Relaxed surfaces of I3Ca4Ba2Co6 (P-6m2)

Miller indices refer to the conventional cell with roughly a = 4.0 Å, c = 27.6 Å. A slab's termination, or an adsorbate's site, needn't be the most stable one. Unless it was free, the lattice is the bulk crystal's, which may come from another functional.

A (0001) slab (4 Ba, 8 Ca, 12 Co and 6 I atoms, net moment 4.6 μB), relaxed in r2SCAN:
30
Lattice="4.0438 0 0 0 7.004 0 0 0 43.3225" pbc="T T F"
I 2.022 5.793 8.067
Ca 2.022 3.597 10.346
Ca 0 6.911 10.269
Co 2.022 1.17 12.194
Co 0 2.337 12.188
Co 0 4.673 12.274
Co 2.022 5.842 12.34
Ca 0 0.023 14.193
Ca 2.022 3.484 14.184
I 2.022 1.171 16.579
I 0 4.672 16.581
Ba 0 0.001 19.386
Ba 2.022 3.508 19.384
Co 2.022 1.17 21.66
Co 0 2.338 21.66
Co 0 4.672 21.664
Co 2.022 5.84 21.663
Ba 0 0.006 23.94
Ba 2.022 3.503 23.937
I 2.022 1.17 26.742
I 0 4.673 26.743
Ca 2.022 3.526 29.129
Ca 0 6.987 29.138
Co 2.022 1.171 31.047
Co 0 2.34 30.982
Co 0 4.673 31.128
Co 2.022 5.84 31.135
Ca 0 0.096 32.975
Ca 2.022 3.41 33.052
I 0 2.292 35.255

A (0001) slab (2 Ba, 4 Ca, 6 Co and 3 I atoms, net moment 2.1 μB), relaxed in r2SCAN with the first 9 atoms held:
15
Lattice="4.0438 0 0 -2.0219 3.502 0 0 0 40.8901" pbc="T T F"
Co 2.022 1.167 12.233
Co 0 2.335 12.285
Ca 0 0 14.196
I 2.022 1.167 16.584
Ba 0 0 19.391
Co 2.022 1.167 21.661
Co 0 2.335 21.661
Ba 0 0 23.931
I 2.022 1.167 26.738
I 0 2.335 8.059
Ca 0 0 10.051
Ca 0 0 29.105
Co 0 2.335 31.032
Co 2.022 1.167 31.065
Ca 0 0 32.876

A (0001) slab (4 Ba, 8 Ca, 12 Co and 6 I atoms, net moment 4.3 μB), relaxed in RPBE:
30
Lattice="4.1281 0 0 0 7.1501 0 0 0 43.75" pbc="T T F"
I 2.064 5.906 8.128
Ca 0 7.051 10.365
Ca 2.064 3.679 10.451
Co 2.064 1.198 12.293
Co 0 2.385 12.288
Co 0 4.771 12.378
Co 2.064 5.965 12.43
Ca 0 0.027 14.291
Ca 2.064 3.556 14.286
I 2.064 1.195 16.744
I 0 4.77 16.753
Ba 0 0.003 19.617
Ba 2.064 3.581 19.613
Co 2.064 1.197 21.874
Co 0 2.387 21.874
Co 0 4.772 21.877
Co 2.064 5.962 21.876
Ba 0 0.006 24.138
Ba 2.064 3.578 24.134
I 2.064 1.195 26.998
I 0 4.77 27.006
Ca 2.064 3.602 29.459
Ca 0 7.13 29.463
Co 0 2.39 31.32
Co 2.064 1.195 31.371
Co 0 4.772 31.456
Co 2.064 5.959 31.462
Ca 0 0.103 33.298
Ca 2.064 3.475 33.384
I 0 2.33 35.621

A (0001) slab with H added as an adsorbate (8 Ba, 16 Ca, 24 Co, 1 H and 12 I atoms, net moment 7.8 μB), relaxed in RPBE with the first 34 atoms held:
61
Lattice="4.1281 7.1501 0 -4.1281 7.1501 0 0 0 43.75" pbc="T T F"
I -2.064 5.906 6.878
I 2.064 5.906 6.878
Ca 0 7.051 9.115
Ca 0 14.201 9.115
Ca -2.064 3.679 9.201
Ca 2.064 3.679 9.201
Co 0 2.385 11.038
Co -2.064 8.348 11.043
Co 2.064 8.348 11.043
Co 0 9.535 11.038
Co 0 4.771 11.128
Co 0 11.921 11.128
Co -2.064 5.965 11.18
Co 2.064 5.965 11.18
Ca 0 0.027 13.041
Ca 0 7.177 13.041
Ca -2.064 10.706 13.036
Ca 2.064 10.706 13.036
I 0 4.77 15.503
I -2.064 8.345 15.494
I 2.064 8.345 15.494
I 0 11.92 15.503
Ba 0 0.003 18.367
Ba -2.064 3.581 18.363
Ba 2.064 3.581 18.363
Ba 0 7.153 18.367
Co 0 2.387 20.624
Co 0 4.772 20.627
Co -2.064 5.962 20.626
Co 2.064 5.962 20.626
Co -2.064 8.347 20.624
Co 2.064 8.347 20.624
Co 0 9.538 20.624
Co 0 11.922 20.627
Ba 0 0.006 22.883
Ba -2.064 3.577 22.881
Ba 2.064 3.578 22.879
Ba 0 7.156 22.883
I 0.003 4.77 25.756
I -2.064 8.344 25.75
I 2.064 8.341 25.759
I -0.003 11.92 25.756
Ca -2.064 3.601 28.189
Ca 2.064 3.592 28.206
Ca -4.118 7.135 28.213
Ca -0.011 7.135 28.213
Co -0.004 2.39 30.057
Co -2.064 8.346 30.121
Co 2.064 8.348 30.088
Co 0.004 9.54 30.057
Co -0.007 4.767 30.158
Co -2.064 5.956 30.207
Co 0.007 11.917 30.158
Co 2.064 5.959 30.392
H 2.064 5.946 32.02
Ca 0.01 0.109 32.051
Ca -0.01 7.259 32.051
Ca -2.064 10.628 32.131
Ca 2.064 10.634 32.098
I -0.005 2.359 34.354
I 0.005 9.509 34.354

A (0001) slab with H added as an adsorbate (8 Ba, 16 Ca, 24 Co, 1 H and 12 I atoms, net moment 7.6 μB), relaxed in RPBE with the first 34 atoms held:
61
Lattice="4.1281 7.1501 0 -4.1281 7.1501 0 0 0 43.75" pbc="T T F"
I -2.064 5.906 6.878
I 2.064 5.906 6.878
Ca 0 7.051 9.115
Ca 0 14.201 9.115
Ca -2.064 3.679 9.201
Ca 2.064 3.679 9.201
Co 0 2.385 11.038
Co -2.064 8.348 11.043
Co 2.064 8.348 11.043
Co 0 9.535 11.038
Co 0 4.771 11.128
Co 0 11.921 11.128
Co -2.064 5.965 11.18
Co 2.064 5.965 11.18
Ca 0 0.027 13.041
Ca 0 7.177 13.041
Ca -2.064 10.706 13.036
Ca 2.064 10.706 13.036
I 0 4.77 15.503
I -2.064 8.345 15.494
I 2.064 8.345 15.494
I 0 11.92 15.503
Ba 0 0.003 18.367
Ba -2.064 3.581 18.363
Ba 2.064 3.581 18.363
Ba 0 7.153 18.367
Co 0 2.387 20.624
Co 0 4.772 20.627
Co -2.064 5.962 20.626
Co 2.064 5.962 20.626
Co -2.064 8.347 20.624
Co 2.064 8.347 20.624
Co 0 9.538 20.624
Co 0 11.922 20.627
Ba 0 0.006 22.885
Ba -2.064 3.578 22.882
Ba 2.064 3.577 22.882
Ba 0 7.156 22.885
I -2.064 8.343 25.739
I 2.064 8.343 25.748
I 0.002 4.77 25.758
I -0.002 11.92 25.758
Ca -2.064 3.6 28.195
Ca 2.064 3.601 28.209
Ca 0.009 7.124 28.209
Ca -0.009 14.274 28.209
Co -0.008 2.392 30.038
Co 0.008 9.542 30.038
Co 2.064 8.347 30.118
Co 0.001 4.764 30.208
Co -2.064 5.94 30.164
Co 2.064 5.957 30.219
Co -0.001 11.915 30.208
Co -2.064 8.336 30.254
H -2.064 8.279 31.852
Ca -0.029 0.102 32.068
Ca 0.029 7.252 32.068
Ca 2.064 10.619 32.123
Ca -2.064 10.635 32.171
I -0.026 2.378 34.386
I 0.026 9.528 34.386

A (0001) slab with S added as an adsorbate (8 Ba, 16 Ca, 24 Co, 12 I and 1 S atoms, net moment 7.8 μB), relaxed in RPBE with the first 34 atoms held:
61
Lattice="4.1281 7.1501 0 -4.1281 7.1501 0 0 0 43.75" pbc="T T F"
I -2.064 5.906 6.878
I 2.064 5.906 6.878
Ca 0 7.051 9.115
Ca 0 14.201 9.115
Ca -2.064 3.679 9.201
Ca 2.064 3.679 9.201
Co 0 2.385 11.038
Co -2.064 8.348 11.043
Co 2.064 8.348 11.043
Co 0 9.535 11.038
Co 0 4.771 11.128
Co 0 11.921 11.128
Co -2.064 5.965 11.18
Co 2.064 5.965 11.18
Ca 0 0.027 13.041
Ca 0 7.177 13.041
Ca -2.064 10.706 13.036
Ca 2.064 10.706 13.036
I 0 4.77 15.503
I -2.064 8.345 15.494
I 2.064 8.345 15.494
I 0 11.92 15.503
Ba 0 0.003 18.367
Ba -2.064 3.581 18.363
Ba 2.064 3.581 18.363
Ba 0 7.153 18.367
Co 0 2.387 20.624
Co 0 4.772 20.627
Co -2.064 5.962 20.626
Co 2.064 5.962 20.626
Co -2.064 8.347 20.624
Co 2.064 8.347 20.624
Co 0 9.538 20.624
Co 0 11.922 20.627
Ba 0.001 0.008 22.886
Ba -2.064 3.578 22.882
Ba 2.064 3.578 22.883
Ba -0.001 7.158 22.886
I 2.064 8.351 25.744
I 0 4.78 25.751
I -2.064 8.353 25.758
I 0 11.93 25.751
Ca -2.064 3.611 28.191
Ca 2.064 3.621 28.209
Ca 0.004 7.149 28.217
Ca 4.124 7.149 28.217
Co 0 2.405 30.062
Co -0.012 4.783 30.125
Co -2.064 8.364 30.112
Co 2.064 8.37 30.064
Co 0 9.555 30.062
Co 0.012 11.934 30.125
Co -2.064 5.982 30.2
Co 2.064 5.977 30.409
Ca 2.064 10.64 32.139
Ca 0.085 0.194 32.168
Ca -0.085 7.344 32.168
Ca -2.064 10.544 32.264
S 2.064 5.966 32.786
I -0.026 2.411 34.415
I 0.026 9.561 34.415
